Relaxed surfaces of EuLaN3 (Cmcm)

Miller indices refer to the conventional cell with roughly a = 5.1 Å, b = 6.0 Å, c = 10.3 Å. A slab's termination, or an adsorbate's site, needn't be the most stable one. Unless it was free, the lattice is the bulk crystal's, which may come from another functional.

A (001) slab (2 Eu, 2 La and 6 N atoms, net moment 11.5 μB), relaxed in r2SCAN with the first 5 atoms held:
10
Lattice="3.9305 0 0 -0.6727 3.8725 0 0 0 23.427" pbc="T T F"
Eu 0 0 10.402
N 2.119 1.524 10.36
N 1.139 2.349 10.444
N 3.755 0.148 12.983
La 1.845 1.755 12.983
La 1.328 2.189 7.867
N -0.464 3.697 7.978
Eu -0.668 3.868 15.44
N 2.124 1.52 15.63
N 1.161 2.33 15.581

A (100) slab (10 Eu, 10 La and 30 N atoms, net moment 58.2 μB), relaxed in r2SCAN:
50
Lattice="6.0156 0 0 0 10.3267 0 0 0 25.7612" pbc="T T F"
N 2.384 0.05 7.713
N 2.384 5.113 7.713
N 3.631 5.213 7.713
N 3.631 10.277 7.713
Eu 0 0 7.846
Eu 0 5.163 7.846
La 3.307 2.582 7.943
La 2.709 7.745 7.943
N 5.67 2.582 8.067
N 0.346 7.745 8.067
N 5.37 0.02 10.3
N 2.915 2.582 10.254
N 5.37 5.144 10.3
N 0.645 5.183 10.3
N 3.101 7.745 10.254
N 0.645 10.307 10.3
Eu 3.008 0 10.381
La 0.221 2.582 10.357
Eu 3.008 5.163 10.381
La 5.795 7.745 10.357
Eu 0 0 12.881
N 2.356 0.051 12.881
La 3.309 2.582 12.881
N 5.693 2.582 12.881
N 2.356 5.112 12.881
Eu 0 5.163 12.881
N 3.66 5.214 12.881
N 0.322 7.745 12.881
La 2.707 7.745 12.881
N 3.66 10.276 12.881
Eu 3.008 0 15.38
La 0.221 2.582 15.404
Eu 3.008 5.163 15.38
La 5.795 7.745 15.404
N 5.37 0.02 15.461
N 2.915 2.582 15.508
N 5.37 5.144 15.461
N 0.645 5.183 15.461
N 3.101 7.745 15.508
N 0.645 10.307 15.461
N 5.67 2.582 17.695
N 0.346 7.745 17.695
La 3.307 2.582 17.818
La 2.709 7.745 17.818
Eu 0 0 17.915
Eu 0 5.163 17.915
N 2.384 0.05 18.049
N 2.384 5.113 18.049
N 3.631 5.213 18.049
N 3.631 10.277 18.049

A (010) slab (8 Eu, 8 La and 24 N atoms, net moment 45.4 μB), relaxed in r2SCAN with the first 20 atoms held:
40
Lattice="5.0606 0 0 0 10.3267 0 0 0 25.9448" pbc="T T F"
N 2.53 5.205 10.828
N 2.53 10.285 10.828
La 2.53 2.582 11.186
N 0 7.745 11.239
Eu 0 0 11.469
Eu 0 5.163 11.469
N 0 2.582 11.698
La 2.53 7.745 11.751
N 2.53 0.042 12.109
N 2.53 5.121 12.109
N 0 5.205 13.836
N 0 10.285 13.836
La 0 2.582 14.194
N 2.53 7.745 14.246
Eu 2.53 0 14.476
Eu 2.53 5.163 14.476
N 2.53 2.582 14.706
La 0 7.745 14.758
N 0 0.042 15.117
N 0 5.121 15.117
N 0 0.03 7.81
N 0 5.133 7.81
La 0 2.582 8.478
Eu 2.53 5.275 8.529
Eu 2.53 10.215 8.529
N 2.53 7.745 8.707
N 2.53 2.582 8.77
La 0 7.745 8.838
N 0 0.057 9.099
N 0 5.106 9.099
N 2.53 5.221 16.846
N 2.53 10.269 16.846
La 2.53 2.582 17.107
N 0 2.582 17.238
N 0 7.745 17.175
Eu 0 0.112 17.416
Eu 0 5.052 17.416
La 2.53 7.745 17.467
N 2.53 5.193 18.135
N 2.53 10.297 18.135

A (201) slab (10 Eu, 10 La and 30 N atoms, net moment 57.9 μB), relaxed in r2SCAN with the first 20 atoms held:
50
Lattice="6.0156 0 0 3.0078 10.6321 0 0 0 27.3236" pbc="T T F"
La 2.726 7.522 11.506
N 6.246 7.522 11.506
N 3.649 9.989 12.111
Eu 6.016 10.03 12.121
N 8.383 10.071 12.131
N 2.778 1.905 12.735
La 6.298 1.905 12.735
Eu 3.008 4.413 13.35
N 5.375 4.372 13.34
N 6.656 4.454 13.36
N 3.238 6.92 13.964
La 5.734 6.92 13.964
Eu 3.008 9.428 14.578
N 6.656 9.387 14.568
N 5.375 9.469 14.588
La 3.29 1.303 15.193
N 5.786 1.303 15.193
N 2.367 3.77 15.797
Eu 6.016 3.811 15.807
N 3.649 3.851 15.817
La 6.428 3.247 7.939
N 2.605 3.397 8.148
N 5.384 5.62 8.359
N 6.652 5.733 8.387
Eu 3.012 5.688 8.489
La 5.761 8.065 9.194
N 3.38 8.087 9.292
N 6.693 10.522 9.555
N 5.433 10.61 9.581
Eu 3.056 10.498 9.7
N 5.945 2.502 10.102
La 3.254 2.438 10.165
N 2.376 4.984 10.873
N 3.652 5.014 10.866
Eu 6.023 4.99 10.914
La 2.723 6.348 16.343
N 6.146 6.259 16.483
N 3.618 8.821 17.207
N 8.331 8.888 17.236
Eu 5.975 8.996 17.197
N 2.617 0.797 17.41
La 0.262 0.776 17.509
Eu 2.974 3.208 18.216
N 5.345 3.126 18.322
N 6.615 3.224 18.351
N 3.258 5.739 18.62
La 5.738 5.666 18.68
Eu 2.968 7.84 19.445
N 5.356 8.117 19.723
N 6.567 8.063 19.711
